Relaxed point defects in Bi3SbS6 (P21/m)

Each is one defect in a periodic cell, named by the atoms that it adds and removes. Nearby atoms may have rearranged, and its site needn't be the most stable one. Unless it was free, the lattice is the bulk crystal's, which may come from another functional.

One interstitial Bi atom (Bi19S36Sb6, charge +3), loosely relaxed in r2SCAN+rVV10:
61
Lattice="-11.7041 0 -0.0161 3.5487 0 -11.1833 0 -11.8898 0" pbc="T T T"
Sb -5.923 -1.124 -11.116
Sb 1.216 -6.833 -11.028
S -3.933 -10.833 -10.516
S -3.949 -6.976 -10.494
S -3.933 -3.078 -10.524
S 2.675 -8.874 -9.997
S 2.609 -4.926 -10.006
S 2.755 -0.963 -10.017
Bi -2.052 -1.048 -9.915
Bi -1.901 -9.018 -9.457
Bi -1.929 -4.938 -9.413
S -0.217 -11.01 -9.139
S -0.236 -2.899 -9.108
S -0.133 -6.951 -8.89
S -6.379 -10.812 -8.339
S -6.384 -6.892 -8.264
S -6.369 -2.981 -8.339
Bi -8.851 -10.724 -7.667
Bi -8.821 -3.031 -7.611
Bi -8.865 -6.88 -7.469
Bi -0.11 -0.99 -7.119
S -2.652 -0.97 -6.741
S -2.805 -8.899 -6.578
S -2.796 -4.933 -6.56
Bi -5.784 -0.952 -6.453
Bi -5.661 -8.868 -6.389
Bi -5.654 -4.935 -6.373
S -8.366 -0.961 -5.884
S -8.415 -8.896 -5.786
S -8.399 -4.907 -5.762
S 0.28 -10.87 -5.261
S 0.25 -6.923 -5.304
S 0.272 -2.981 -5.237
Bi -2.511 -10.816 -4.659
Bi -2.537 -6.918 -4.738
Bi -2.527 -3.005 -4.644
S -5.32 -10.903 -4.513
S -5.329 -6.9 -4.462
S -5.329 -2.883 -4.513
Bi 0.758 -8.812 -3.506
Bi 0.705 -5.093 -3.448
Bi 0.781 -1.004 -3.45
S -1.78 -8.951 -2.753
S -1.843 -4.895 -2.741
S -1.73 -0.976 -2.684
S -8.176 -8.91 -2.278
S -8.207 -5.056 -2.286
S -8.188 -1.047 -2.167
Bi -6.285 -10.9 -1.838
Bi -6.325 -3.036 -1.833
Bi -6.189 -6.972 -1.731
S -10.929 -6.956 -1.257
S -10.819 -10.949 -1.203
S -10.872 -2.963 -1.211
S -4.536 -1.041 -1.071
S -4.5 -8.945 -0.749
S -4.488 -5.013 -0.689
Sb -1.556 -10.821 -0.357
Sb -1.608 -2.9 -0.379
Sb -9.339 -5.227 -0.074
Sb -9.282 -8.957 -0.048

One interstitial Bi atom (Bi19S36Sb6, charge +5), loosely relaxed in r2SCAN+rVV10:
61
Lattice="-11.7041 0 -0.0161 3.5487 0 -11.1833 0 -11.8898 0" pbc="T T T"
Sb -5.588 -1.01 -11.192
Sb 1.28 -6.939 -11.085
S -3.759 -6.97 -10.463
S -3.969 -3.001 -10.466
S -4.006 -10.92 -10.37
Bi 0.848 -1.071 -10.321
S 2.627 -8.802 -10.074
S 2.65 -5.03 -10.112
Bi -1.844 -4.908 -9.566
Bi -1.869 -8.958 -9.538
S -8.221 -0.452 -9.428
Bi -2.34 -1.02 -9.191
S -0.111 -6.937 -8.962
S -0.29 -11.134 -8.789
S -0.321 -2.814 -8.712
S -6.881 -11.124 -8.393
S -6.417 -6.966 -8.229
S -6.325 -2.952 -8.157
Bi -8.868 -2.893 -7.58
Bi -8.932 -6.93 -7.422
Bi -9.359 -10.831 -7.202
S -2.91 -8.919 -6.673
S -2.864 -4.979 -6.695
S -3.028 -0.985 -6.522
Bi -5.716 -8.898 -6.37
Bi -5.682 -4.971 -6.423
Bi -5.825 -1.042 -6.196
S -8.467 -4.912 -5.797
S -8.606 -1.016 -5.703
S -8.443 -8.811 -5.63
S 0.201 -6.938 -5.462
S 0.193 -2.96 -5.421
S 0.188 -10.832 -5.329
Bi -2.57 -6.96 -4.991
Bi -2.629 -10.895 -4.66
Bi -2.514 -2.991 -4.735
S -5.357 -7.097 -4.561
S -5.349 -3.031 -4.416
S -5.347 -10.861 -4.333
Bi 0.97 -4.957 -3.851
Bi 0.932 -8.824 -3.688
Bi 0.769 -0.998 -3.714
S -1.776 -1.01 -2.851
S -1.617 -5.034 -2.813
S -1.662 -8.901 -2.734
S -8.088 -5.029 -2.273
S -8.146 -0.997 -2.273
S -8.091 -8.866 -2.22
Bi -6.287 -3.038 -1.768
Bi -6.289 -10.847 -1.714
Bi -6.157 -6.965 -1.719
S -10.713 -10.792 -1.337
S -10.809 -6.954 -1.298
S -10.754 -3.107 -1.35
Sb -1.448 -3.529 -0.875
Sb -1.395 -10.399 -0.756
S -4.421 -9.005 -0.77
S -4.41 -4.876 -0.813
S -4.703 -1.003 -0.696
Sb -9.438 -5.102 -0.16
Sb -9.424 -8.769 -0.09

One interstitial Bi atom (Bi19S36Sb6, charge -1), loosely relaxed in r2SCAN+rVV10:
61
Lattice="-11.7041 0 -0.0161 3.5487 0 -11.1833 0 -11.8898 0" pbc="T T T"
Sb 1.122 -3.926 -11.157
Sb 1.362 -9.888 -11.023
Sb 1.301 -6.79 -10.976
S -4.107 -6.777 -10.517
S -3.677 -10.882 -10.369
S -3.799 -2.737 -10.402
S 2.93 -5.132 -9.709
Bi -1.882 -0.919 -9.584
S -8.517 -9.136 -9.522
Bi -2.061 -8.791 -9.515
Bi -2.154 -4.868 -9.518
S -8.612 -1.091 -9.373
S -0.076 -10.534 -9.064
S -0.091 -3.162 -9.077
S -0.157 -6.814 -8.974
S -6.35 -7.023 -8.063
S -6.255 -3.16 -8.078
S -6.164 -10.987 -8.033
Bi -8.778 -11.013 -7.542
Bi -8.841 -3.077 -7.516
Bi -8.902 -7.055 -7.34
S -2.915 -1.042 -6.898
S -2.942 -8.82 -6.821
S -2.944 -5.056 -6.827
Bi -5.64 -1.107 -6.263
Bi -5.682 -8.998 -6.223
Bi -5.695 -5.065 -6.229
S -8.365 -1.199 -5.655
S 0.342 -10.903 -5.575
S -8.376 -8.96 -5.579
S -8.395 -5.121 -5.575
S 0.337 -3.026 -5.561
S 0.269 -6.981 -5.52
Bi -2.443 -10.875 -5.041
Bi -2.468 -3.068 -4.98
Bi -2.492 -6.979 -4.759
S -5.122 -11.016 -4.334
S -5.103 -3.091 -4.292
S -5.143 -7.058 -4.247
Bi 0.818 -4.995 -3.857
Bi 0.937 -1.052 -3.878
Bi 0.818 -8.986 -3.838
S -1.715 -0.977 -3.307
S -1.757 -8.992 -3.066
S -1.731 -4.921 -3.006
S -8.197 -0.773 -2.269
S -8.245 -8.977 -2.225
S -8.403 -4.707 -2.204
Bi -6.554 -6.851 -1.895
Bi -6.37 -2.845 -1.794
Bi -6.239 -10.756 -1.734
S -10.931 -10.845 -1.28
S -11.015 -2.586 -1.296
S -10.89 -7.034 -1.151
S -4.7 -8.554 -0.872
S -4.854 -4.878 -0.938
S -4.479 -0.941 -0.914
Bi -1.665 -0.971 -0.548
Sb -9.528 -0.928 -0.162
Sb -9.662 -8.999 -0.074
Sb -9.535 -5.149 -0.022

One interstitial Bi atom (Bi19S36Sb6, charge -3), loosely relaxed in r2SCAN+rVV10:
61
Lattice="-11.7041 0 -0.0161 3.5487 0 -11.1833 0 -11.8898 0" pbc="T T T"
Sb 1.402 -9.803 -10.943
Sb 1.414 -4.134 -10.841
S -4.041 -10.898 -10.514
S -4.083 -6.946 -10.504
S -3.921 -2.96 -10.455
Bi -0.879 -1.053 -9.624
S -8.498 -9.033 -9.512
Bi -2.264 -8.925 -9.548
Bi -2.248 -4.991 -9.526
S -8.417 -4.841 -9.477
S -8.326 -0.977 -9.375
S -0.3 -6.998 -9.192
S -0.049 -10.41 -8.949
S 0.015 -3.63 -8.822
S -6.319 -6.951 -8.06
S -6.145 -10.877 -7.934
S -6.127 -2.959 -7.937
Bi -8.754 -10.897 -7.456
Bi -8.89 -6.932 -7.519
Bi -8.739 -2.965 -7.448
S -2.928 -0.962 -6.906
S -2.978 -8.825 -6.84
S -2.96 -5.012 -6.845
Bi -5.716 -8.889 -6.159
Bi -5.71 -4.967 -6.176
Bi -5.605 -0.978 -6.122
S -8.433 -8.846 -5.644
S -8.415 -5.031 -5.647
S -8.348 -0.984 -5.566
S 0.342 -10.859 -5.519
S 0.28 -6.897 -5.47
S 0.358 -2.966 -5.494
Bi -2.454 -10.912 -5.01
Bi -2.45 -2.921 -5.022
Bi -2.485 -6.918 -4.824
S -5.077 -3.023 -4.252
S -5.076 -10.848 -4.236
S -5.116 -6.921 -4.197
Bi 0.834 -0.968 -3.829
Bi 0.7 -8.87 -3.717
Bi 0.688 -4.955 -3.657
S -1.789 -0.979 -3.223
S -1.848 -8.935 -3.029
S -1.87 -4.898 -3.028
S -8.39 -8.955 -2.342
S -8.332 -4.862 -2.349
S -8.283 -1.036 -2.284
Bi -6.574 -6.931 -1.857
Bi -6.499 -10.92 -1.774
Bi -6.426 -2.936 -1.72
S -10.926 -10.991 -1.218
S -11.018 -6.893 -1.246
S -10.971 -2.926 -1.222
S -4.666 -0.923 -1.078
S -4.839 -8.853 -0.938
S -4.781 -5.06 -0.931
Sb -2.886 -6.939 -0.312
Sb -9.571 -4.923 -0.159
Sb -9.574 -9.008 -0.126
Sb -9.533 -1.028 -0.065
Bi -1.846 -1.032 -0.114

One interstitial Bi atom (Bi19S36Sb6, charge +2, atomic moments summing to 0.7 μB), loosely relaxed in r2SCAN+rVV10:
61
Lattice="-11.7041 0 -0.0161 3.5487 0 -11.1833 0 -11.8898 0" pbc="T T T"
Sb -6.028 -5.076 -11.188
Sb -5.953 -0.861 -11.174
Sb 1.473 -10.808 -10.926
Sb 1.443 -6.986 -10.901
Bi 2.028 -2.965 -10.611
S -3.873 -10.897 -10.437
S -3.837 -6.971 -10.401
S -3.823 -2.975 -10.373
S 2.71 -8.895 -9.817
S 2.88 -5.34 -9.682
S 2.911 -0.584 -9.727
Bi -1.943 -8.92 -9.505
Bi -1.896 -4.93 -9.511
Bi -1.873 -1.023 -9.524
S -0.067 -10.894 -8.923
S -0.103 -6.962 -8.9
S -0.154 -2.976 -8.838
S -6.367 -10.9 -8.084
S -6.373 -6.931 -8.078
S -6.415 -2.974 -8.145
Bi -8.917 -10.889 -7.268
Bi -8.916 -6.961 -7.253
Bi -8.897 -2.989 -7.228
S -2.915 -5.107 -6.91
S -2.925 -0.856 -6.926
S -2.836 -8.891 -6.736
Bi -5.635 -8.916 -6.303
Bi -5.62 -4.971 -6.328
Bi -5.621 -0.981 -6.335
S -8.356 -1.002 -5.557
S -8.329 -8.935 -5.525
S -8.349 -4.965 -5.543
S 0.367 -10.893 -5.401
S 0.349 -6.896 -5.379
Bi -2.292 -2.966 -5.387
S 0.519 -2.959 -5.388
Bi -2.489 -10.83 -4.836
Bi -2.51 -7.003 -4.806
S -5.171 -10.912 -4.37
S -5.198 -6.929 -4.356
S -4.874 -2.972 -4.341
Bi 0.911 -0.946 -3.666
Bi 0.78 -8.898 -3.646
Bi 0.919 -4.96 -3.637
S -1.716 -4.884 -3.09
S -1.723 -1.057 -3.125
S -1.793 -8.938 -2.957
S -8.151 -8.906 -2.223
S -8.21 -0.959 -2.157
S -8.209 -4.991 -2.129
Sb -3.072 -2.971 -2.042
Bi -6.234 -10.866 -1.71
Bi -6.238 -6.969 -1.681
Bi -6.506 -2.97 -1.646
S -10.843 -10.888 -1.193
S -10.877 -6.95 -1.214
S -10.873 -3.006 -1.066
S -4.468 -4.957 -0.851
S -4.485 -0.968 -0.868
S -4.454 -8.916 -0.793
Sb -9.397 -8.922 -0.078

One interstitial Bi atom (Bi19S36Sb6, charge +4, atomic moments summing to 0.6 μB), relaxed in r2SCAN+rVV10:
61
Lattice="-11.7041 0 -0.0161 3.5487 0 -11.1833 0 -11.8898 0" pbc="T T T"
Sb 1.287 -6.904 -11.048
S -3.822 -6.896 -10.49
S -3.972 -2.99 -10.481
S -3.997 -10.891 -10.382
Bi 0.933 -1.054 -10.364
S 2.603 -8.81 -10.077
S 2.667 -5.033 -9.993
Bi -1.837 -4.875 -9.56
Bi -1.897 -8.958 -9.491
S -8.146 -0.536 -9.438
Bi -2.292 -0.953 -9.202
S -0.121 -6.913 -8.942
S -0.382 -11.016 -8.751
S -0.287 -2.769 -8.736
S -6.898 -11.118 -8.394
S -6.403 -6.985 -8.21
S -6.295 -2.992 -8.14
Bi -8.851 -2.924 -7.598
Bi -8.93 -6.94 -7.409
Bi -9.361 -10.849 -7.201
S -2.914 -8.974 -6.705
S -2.886 -4.975 -6.721
S -3.034 -0.99 -6.549
Bi -5.672 -8.917 -6.368
Bi -5.696 -4.998 -6.396
Bi -5.812 -1.05 -6.198
S -8.479 -4.932 -5.785
S -8.606 -1.035 -5.716
S -8.438 -8.868 -5.632
S 0.232 -6.976 -5.493
S 0.186 -2.967 -5.427
S 0.206 -10.862 -5.308
Bi -2.53 -6.929 -4.986
Bi -2.618 -10.915 -4.711
Bi -2.507 -3.022 -4.728
S -5.319 -7.129 -4.533
S -5.351 -3.031 -4.417
S -5.335 -10.884 -4.337
Bi 0.861 -4.986 -3.822
Bi 0.949 -8.842 -3.689
Bi 0.758 -1.038 -3.685
S -1.706 -5.078 -2.957
S -1.664 -8.88 -2.767
S -1.785 -1.028 -2.845
S -8.11 -5.004 -2.298
S -8.134 -0.979 -2.295
S -8.09 -8.862 -2.221
Bi -6.295 -3.021 -1.775
Bi -6.252 -10.837 -1.699
Bi -6.168 -6.943 -1.716
S -10.732 -10.789 -1.339
S -10.821 -6.94 -1.297
S -10.79 -3.07 -1.32
Sb -1.427 -10.364 -0.797
S -4.426 -8.971 -0.761
S -4.422 -4.873 -0.813
Sb -1.462 -3.509 -0.738
S -4.685 -1.004 -0.709
Sb -9.393 -5.098 -0.154
Sb -9.423 -8.757 -0.102
Sb -9.139 -1.028 -0.035

One interstitial Sb atom (Bi18S36Sb7, charge +1), loosely relaxed in r2SCAN+rVV10:
61
Lattice="-11.7041 0 -0.0161 3.5487 0 -11.1833 0 -11.8898 0" pbc="T T T"
Sb 1.351 -10.724 -11.107
Sb 1.342 -3.085 -11.125
Sb 1.3 -6.902 -11.025
S -3.671 -10.897 -10.368
S -3.625 -6.934 -10.354
S -3.652 -2.983 -10.347
S 2.721 -0.97 -10.093
S 2.677 -8.861 -9.871
S 2.665 -4.981 -9.902
Bi -1.725 -0.993 -9.481
Bi -1.873 -8.9 -9.449
Bi -1.87 -4.968 -9.43
Sb -5.258 -0.98 -9.417
S 0.048 -10.894 -8.965
S 0.056 -2.964 -8.961
S -0.024 -6.939 -8.9
S -6.496 -10.834 -8.291
S -6.342 -6.91 -8.194
S -6.469 -3.031 -8.218
Bi -9.004 -10.888 -7.459
Bi -8.901 -6.942 -7.452
Bi -8.995 -3.006 -7.424
S -2.881 -8.985 -6.789
S -2.906 -4.893 -6.771
S -2.848 -0.999 -6.663
Bi -5.595 -8.882 -6.385
Bi -5.611 -5.008 -6.339
Bi -5.611 -0.999 -6.107
S -8.414 -8.953 -5.742
S -8.429 -4.95 -5.708
S -8.442 -1 -5.731
S 0.262 -6.927 -5.566
S 0.268 -10.86 -5.508
S 0.272 -3.001 -5.503
Bi -2.435 -6.941 -4.858
Bi -2.458 -10.908 -4.771
Bi -2.457 -2.97 -4.767
S -5.263 -6.974 -4.456
S -5.251 -10.877 -4.387
S -5.24 -2.964 -4.37
Bi 0.841 -0.988 -3.873
Bi 0.792 -8.875 -3.772
Bi 0.794 -4.993 -3.759
S -1.734 -8.841 -3.006
S -1.737 -5.046 -3
S -1.637 -0.992 -2.944
S -8.012 -8.869 -2.205
S -8.031 -4.994 -2.185
S -8.052 -0.989 -2.203
Bi -6.254 -10.956 -1.694
Bi -6.271 -2.91 -1.673
Bi -6.149 -6.931 -1.641
S -10.964 -10.392 -1.322
S -10.978 -3.476 -1.314
S -10.795 -6.952 -1.222
S -4.311 -0.987 -0.765
S -4.278 -8.927 -0.739
S -4.265 -4.928 -0.712
Sb -10.441 -0.984 -0.679
Sb -9.493 -8.82 -0.14
Sb -9.529 -5.073 -0.131

One interstitial Sb atom (Bi18S36Sb7, charge +3), loosely relaxed in r2SCAN+rVV10:
61
Lattice="-11.7041 0 -0.0161 3.5487 0 -11.1833 0 -11.8898 0" pbc="T T T"
Sb 1.527 -10.848 -11.132
Sb 1.542 -2.922 -11.146
Sb 1.173 -6.865 -11.017
S -3.884 -10.815 -10.541
S -3.85 -6.924 -10.475
S -3.869 -3.046 -10.539
S 2.642 -8.903 -9.961
S 2.603 -4.903 -9.949
Bi -2.05 -1.009 -9.874
S 2.699 -0.96 -9.944
Bi -1.976 -8.908 -9.511
Bi -2.008 -4.989 -9.498
S -0.173 -10.927 -9.12
S -0.182 -2.906 -9.103
S -0.146 -6.933 -8.886
S -6.357 -10.838 -8.335
S -6.386 -6.919 -8.276
S -6.343 -2.998 -8.331
Bi -8.795 -10.795 -7.527
Bi -8.772 -3.042 -7.506
Bi -8.854 -6.921 -7.405
Sb 0.014 -1.024 -7.033
S -2.419 -0.984 -6.841
S -2.796 -8.936 -6.724
S -2.791 -4.931 -6.709
Bi -5.638 -0.976 -6.523
Bi -5.592 -8.879 -6.433
Bi -5.592 -4.979 -6.421
S -8.165 -0.982 -5.819
S -8.348 -8.918 -5.721
S -8.342 -4.938 -5.715
S 0.382 -10.94 -5.311
S 0.354 -6.944 -5.34
S 0.371 -2.924 -5.316
Bi -2.484 -6.943 -4.855
Bi -2.469 -10.838 -4.691
Bi -2.487 -3.027 -4.683
S -5.224 -10.941 -4.531
S -5.237 -6.93 -4.473
S -5.232 -2.899 -4.535
Bi 0.745 -8.834 -3.526
Bi 0.715 -5.121 -3.46
Bi 0.73 -1.016 -3.379
S -1.801 -8.926 -2.889
S -1.84 -4.954 -2.884
S -1.808 -0.985 -2.83
S -8.142 -8.889 -2.295
S -8.155 -4.996 -2.305
S -8.122 -1.013 -2.233
Bi -6.251 -10.87 -1.854
Bi -6.263 -3.004 -1.842
Bi -6.182 -6.933 -1.738
S -10.912 -6.917 -1.299
S -10.886 -2.968 -1.155
S -10.849 -10.95 -1.149
S -4.473 -0.996 -1.023
S -4.42 -8.885 -0.787
S -4.409 -4.985 -0.753
Sb -9.359 -9.042 -0.125
Sb -9.382 -5.068 -0.143
Sb -9.479 -1.081 -0.059

One interstitial Sb atom (Bi18S36Sb7, charge +5), relaxed in r2SCAN+rVV10:
61
Lattice="-11.7041 0 -0.0161 3.5487 0 -11.1833 0 -11.8898 0" pbc="T T T"
Sb -5.923 -9.124 -11.19
Sb -5.845 -5.416 -11.173
Sb 1.32 -7.026 -11.014
Sb 1.122 -10.54 -10.862
S -3.769 -3.08 -10.554
S -3.766 -11.051 -10.41
S -3.982 -7.09 -10.448
S 2.578 -5.038 -10.051
S 2.595 -8.846 -9.806
Bi -1.987 -1.166 -9.539
Bi -1.984 -5.116 -9.353
S -8.415 -0.38 -9.374
Bi -1.989 -9.07 -9.323
S -0.121 -3.155 -8.957
S -0.161 -7.044 -8.897
S -0.164 -10.994 -8.793
S -6.904 -11.079 -8.623
S -6.342 -2.895 -8.254
S -6.53 -6.836 -8.242
Bi -8.885 -2.758 -7.521
Bi -9.015 -6.711 -7.343
Bi -9.276 -10.601 -7.128
S -2.882 -4.925 -6.77
S -2.88 -0.866 -6.841
S -2.934 -8.736 -6.666
Bi -5.719 -4.833 -6.458
Bi -5.585 -0.913 -6.477
Bi -5.765 -8.746 -6.298
S -8.418 -4.725 -5.712
S -8.403 -0.841 -5.746
S 0.295 -2.904 -5.587
S -8.437 -8.628 -5.543
S 0.241 -10.74 -5.414
S 0.182 -6.846 -5.377
Bi -2.475 -2.911 -4.984
Bi -2.62 -10.697 -4.865
Bi -2.521 -6.821 -4.665
S -5.253 -2.794 -4.573
S -5.403 -6.934 -4.477
S -5.314 -10.789 -4.449
Bi 1.042 -0.936 -3.949
Bi 0.743 -4.804 -3.766
Bi 0.697 -8.785 -3.609
S -1.618 -0.923 -3.129
S -1.845 -8.868 -2.911
S -1.765 -4.76 -2.939
S -7.928 -1.098 -2.356
S -8.172 -9.159 -2.187
S -8.179 -5.169 -2.223
Bi -6.172 -3.105 -1.856
Bi -6.471 -7.143 -1.823
Bi -6.088 -11.048 -1.732
S -10.736 -2.812 -1.385
S -10.765 -11.135 -1.322
S -10.845 -7.173 -1.053
S -4.422 -1.184 -0.864
S -4.41 -5.155 -0.788
Sb -0.799 -1.14 -0.816
S -4.342 -9.05 -0.602
Sb -9.054 -1.187 -0.132
Sb -2.653 -3.545 -0.02

One interstitial Sb atom (Bi18S36Sb7, charge -1), loosely relaxed in r2SCAN+rVV10:
61
Lattice="-11.7041 0 -0.0161 3.5487 0 -11.1833 0 -11.8898 0" pbc="T T T"
Sb 1.341 -6.907 -11.053
Sb 1.349 -2.992 -11.042
S -3.716 -10.947 -10.445
S -3.764 -3.016 -10.385
S -3.729 -6.998 -10.337
S 2.714 -8.91 -9.971
S 2.736 -0.99 -9.991
S 2.663 -4.985 -9.94
Bi -1.88 -1.04 -9.553
Bi -1.887 -8.977 -9.495
Bi -1.938 -5.015 -9.446
S 0 -10.941 -9.29
S -0.027 -3.019 -8.951
S -0.047 -6.973 -8.936
S -6.381 -3.038 -8.274
S -6.103 -10.919 -8.223
S -6.456 -6.969 -8.209
Bi -8.873 -10.99 -7.583
Bi -8.953 -6.937 -7.416
Bi -8.824 -2.975 -7.371
S -3.176 -8.781 -6.782
S -2.84 -4.902 -6.671
S -2.752 -0.989 -6.692
Bi -5.553 -0.999 -6.505
Sb 0.287 -0.291 -6.544
Bi -5.773 -8.951 -6.365
Bi -5.642 -4.975 -6.348
S -0.26 -9.802 -6.175
S -8.616 -9.017 -5.776
S -8.371 -4.978 -5.667
S -8.187 -1.007 -5.727
S 0.309 -6.758 -5.313
S 0.329 -3.12 -5.292
Bi -2.601 -10.779 -4.816
Bi -2.557 -6.89 -4.752
Bi -2.523 -2.924 -4.721
S -5.303 -10.964 -4.451
S -5.274 -6.899 -4.355
S -5.269 -2.999 -4.41
Bi 0.715 -8.928 -3.91
Bi 0.773 -1.043 -3.692
Bi 0.726 -4.956 -3.449
S -1.751 -0.87 -2.953
S -1.75 -8.9 -2.917
S -1.826 -4.949 -2.83
S -8.076 -8.988 -2.237
S -8.102 -5.031 -2.166
S -8.056 -1.047 -2.188
Bi -6.186 -10.954 -1.705
Bi -6.202 -3.039 -1.707
Bi -6.213 -6.991 -1.647
S -10.777 -10.979 -1.18
S -10.801 -7.027 -1.199
S -10.762 -3.1 -1.043
S -4.38 -8.919 -0.78
S -4.372 -1.111 -0.83
S -4.364 -5.003 -0.705
Sb -1.882 -10.872 -0.075
Sb -9.476 -9.037 -0.137
Sb -9.404 -1.14 -0.06
Sb -9.464 -5.101 -0.044

One interstitial Sb atom (Bi18S36Sb7, charge -3), loosely relaxed in r2SCAN+rVV10:
61
Lattice="-11.7041 0 -0.0161 3.5487 0 -11.1833 0 -11.8898 0" pbc="T T T"
Sb 1.664 -1.138 -11.146
Sb 1.486 -9.877 -10.969
Sb 1.377 -4.102 -10.874
S -4.07 -6.858 -10.525
S -4.048 -2.975 -10.522
S -3.835 -10.954 -10.399
Bi -2.198 -4.979 -9.551
Bi -0.901 -1.006 -9.628
S -8.478 -9.066 -9.484
Bi -2.273 -8.894 -9.529
S -8.459 -4.85 -9.511
S -8.379 -1.008 -9.384
S -0.261 -6.938 -9.181
S -0.035 -10.368 -8.973
S 0.015 -3.565 -8.827
S -6.317 -6.977 -8.087
S -6.171 -10.947 -7.948
S -6.143 -2.979 -7.949
Bi -8.886 -6.96 -7.532
Bi -8.748 -3.014 -7.454
Bi -8.781 -10.928 -7.407
S -2.962 -8.862 -6.856
S -2.948 -5.024 -6.86
S -2.934 -1.003 -6.903
Bi -5.713 -8.938 -6.183
Bi -5.695 -5.008 -6.214
Bi -5.622 -1.001 -6.117
S -8.419 -8.87 -5.651
S -8.403 -5.069 -5.648
S -8.357 -1.025 -5.556
S 0.34 -10.872 -5.488
S 0.293 -6.932 -5.467
S 0.346 -2.962 -5.509
Bi -2.455 -10.956 -5.002
Bi -2.453 -2.936 -5.006
Bi -2.48 -6.928 -4.851
S -5.086 -3.082 -4.262
S -5.093 -10.874 -4.24
S -5.121 -6.962 -4.24
Bi 0.799 -0.966 -3.806
Bi 0.702 -4.956 -3.746
Bi 0.677 -8.865 -3.61
S -1.808 -1 -3.196
S -1.898 -8.947 -3.044
S -1.83 -4.931 -3.039
S -8.372 -4.823 -2.367
S -8.342 -8.953 -2.307
S -8.289 -0.884 -2.266
Bi -6.571 -6.868 -1.881
Bi -6.425 -2.908 -1.802
Bi -6.47 -10.909 -1.685
S -11.054 -7.049 -1.269
S -10.993 -10.884 -1.217
S -10.936 -2.808 -1.183
S -4.641 -0.984 -1.086
S -4.781 -8.722 -0.963
S -4.815 -4.959 -0.95
Sb -2.858 -7.109 -0.295
Sb -9.673 -8.879 -0.15
Sb -9.442 -4.742 -0.112
Sb -9.564 -0.925 -0.06

One interstitial Sb atom (Bi18S36Sb7, charge +2, atomic moments summing to 0.6 μB), relaxed in r2SCAN+rVV10:
61
Lattice="-11.7041 0 -0.0161 3.5487 0 -11.1833 0 -11.8898 0" pbc="T T T"
Sb 1.357 -10.72 -11.162
Sb 1.329 -3.085 -11.168
Sb 1.308 -6.897 -11.049
S -3.671 -6.941 -10.371
S -3.68 -10.885 -10.331
S -3.666 -2.994 -10.312
S 2.729 -0.971 -10.115
S 2.684 -4.968 -9.961
S 2.7 -8.868 -9.938
Bi -1.667 -0.987 -9.487
Bi -1.879 -8.889 -9.448
Bi -1.884 -4.977 -9.429
Sb -5.148 -0.983 -9.238
S 0.068 -10.875 -9
S 0.066 -2.986 -8.985
S -0.006 -6.933 -8.923
S -6.464 -10.862 -8.246
S -6.316 -6.912 -8.195
S -6.438 -2.997 -8.169
Bi -9.002 -10.89 -7.486
Bi -8.879 -6.944 -7.491
Bi -8.996 -3.001 -7.458
S -2.869 -8.937 -6.759
S -2.893 -4.938 -6.742
S -2.98 -0.998 -6.697
Bi -5.578 -8.875 -6.373
Bi -5.594 -5.013 -6.33
Bi -5.68 -0.998 -5.917
S -8.425 -8.95 -5.771
S -8.442 -4.949 -5.746
S -8.508 -1 -5.734
S 0.258 -10.879 -5.554
S 0.246 -6.927 -5.568
S 0.262 -2.978 -5.545
Bi -2.453 -10.906 -4.78
Bi -2.453 -6.939 -4.801
Bi -2.45 -2.967 -4.771
S -5.278 -6.972 -4.446
S -5.235 -10.823 -4.306
S -5.225 -3.02 -4.289
Bi 0.841 -0.983 -3.898
Bi 0.812 -8.885 -3.837
Bi 0.816 -4.98 -3.825
S -1.7 -8.897 -2.995
S -1.705 -4.988 -2.99
S -1.643 -0.992 -2.958
S -8.03 -8.883 -2.231
S -8.048 -4.979 -2.212
S -8.119 -0.986 -2.172
Bi -6.276 -10.947 -1.66
Bi -6.169 -6.93 -1.648
Bi -6.299 -2.909 -1.643
S -10.954 -10.558 -1.371
S -10.977 -3.339 -1.351
S -10.81 -6.955 -1.273
S -4.309 -8.936 -0.751
S -4.314 -0.988 -0.772
S -4.3 -4.92 -0.724
Sb -10.308 -1.002 -0.487
Sb -9.507 -8.853 -0.179
Sb -9.537 -5.055 -0.167

One interstitial S atom (Bi18S37Sb6, charge +2), loosely relaxed in r2SCAN+rVV10:
61
Lattice="-11.7041 0 -0.0161 3.5487 0 -11.1833 0 -11.8898 0" pbc="T T T"
Sb 1.151 -7.238 -11.155
Sb 1.284 -10.936 -11.035
Sb 1.153 -2.765 -11.008
S -3.803 -6.911 -10.511
S -3.764 -10.828 -10.438
S -3.844 -3.03 -10.42
S 2.637 -8.98 -10.014
S 2.585 -0.918 -9.937
S -7.212 -3.526 -9.795
S 2.733 -4.597 -9.71
Bi -2.013 -4.951 -9.494
Bi -1.946 -8.91 -9.407
Bi -2.076 -0.974 -9.436
S -0.024 -6.887 -8.977
S -0.155 -10.893 -8.94
S -0.177 -2.929 -8.895
S -6.434 -10.948 -8.244
S -6.385 -6.834 -8.233
S -6.587 -3.021 -7.919
Bi -8.938 -6.941 -7.506
Bi -8.97 -10.885 -7.446
Bi -9.33 -2.873 -7.17
S -2.875 -8.933 -6.827
S -3.013 -4.932 -6.776
S -2.951 -0.934 -6.731
Bi -5.641 -8.918 -6.532
Bi -5.662 -0.836 -6.252
Bi -5.685 -5.086 -6.202
S -8.402 -8.888 -5.772
S -8.582 -4.968 -5.739
S -8.475 -0.89 -5.63
S 0.211 -10.873 -5.512
S 0.265 -6.925 -5.543
S 0.214 -2.944 -5.438
Bi -2.46 -10.874 -4.79
Bi -2.442 -6.926 -4.837
Bi -2.585 -2.976 -4.781
S -5.324 -10.844 -4.471
S -5.203 -7.114 -4.413
S -5.261 -2.936 -4.357
Bi 0.804 -8.893 -3.81
Bi 0.77 -4.984 -3.763
Bi 0.737 -0.947 -3.696
S -1.69 -8.875 -2.974
S -1.769 -4.966 -3.007
S -1.797 -0.976 -2.968
S -7.833 -4.988 -2.56
S -8.006 -8.926 -2.312
S -7.978 -0.924 -2.317
Bi -6.085 -6.926 -1.787
Bi -6.252 -10.9 -1.723
Bi -6.116 -2.996 -1.712
S -10.672 -2.924 -1.52
S -10.733 -6.982 -1.358
S -10.818 -10.924 -1.322
S -4.201 -8.828 -0.754
S -4.367 -4.92 -0.763
S -4.357 -0.996 -0.696
Sb -9.108 -5.13 -0.413
Sb -9.474 -8.953 -0.268
Sb -9.482 -1.021 -0.312
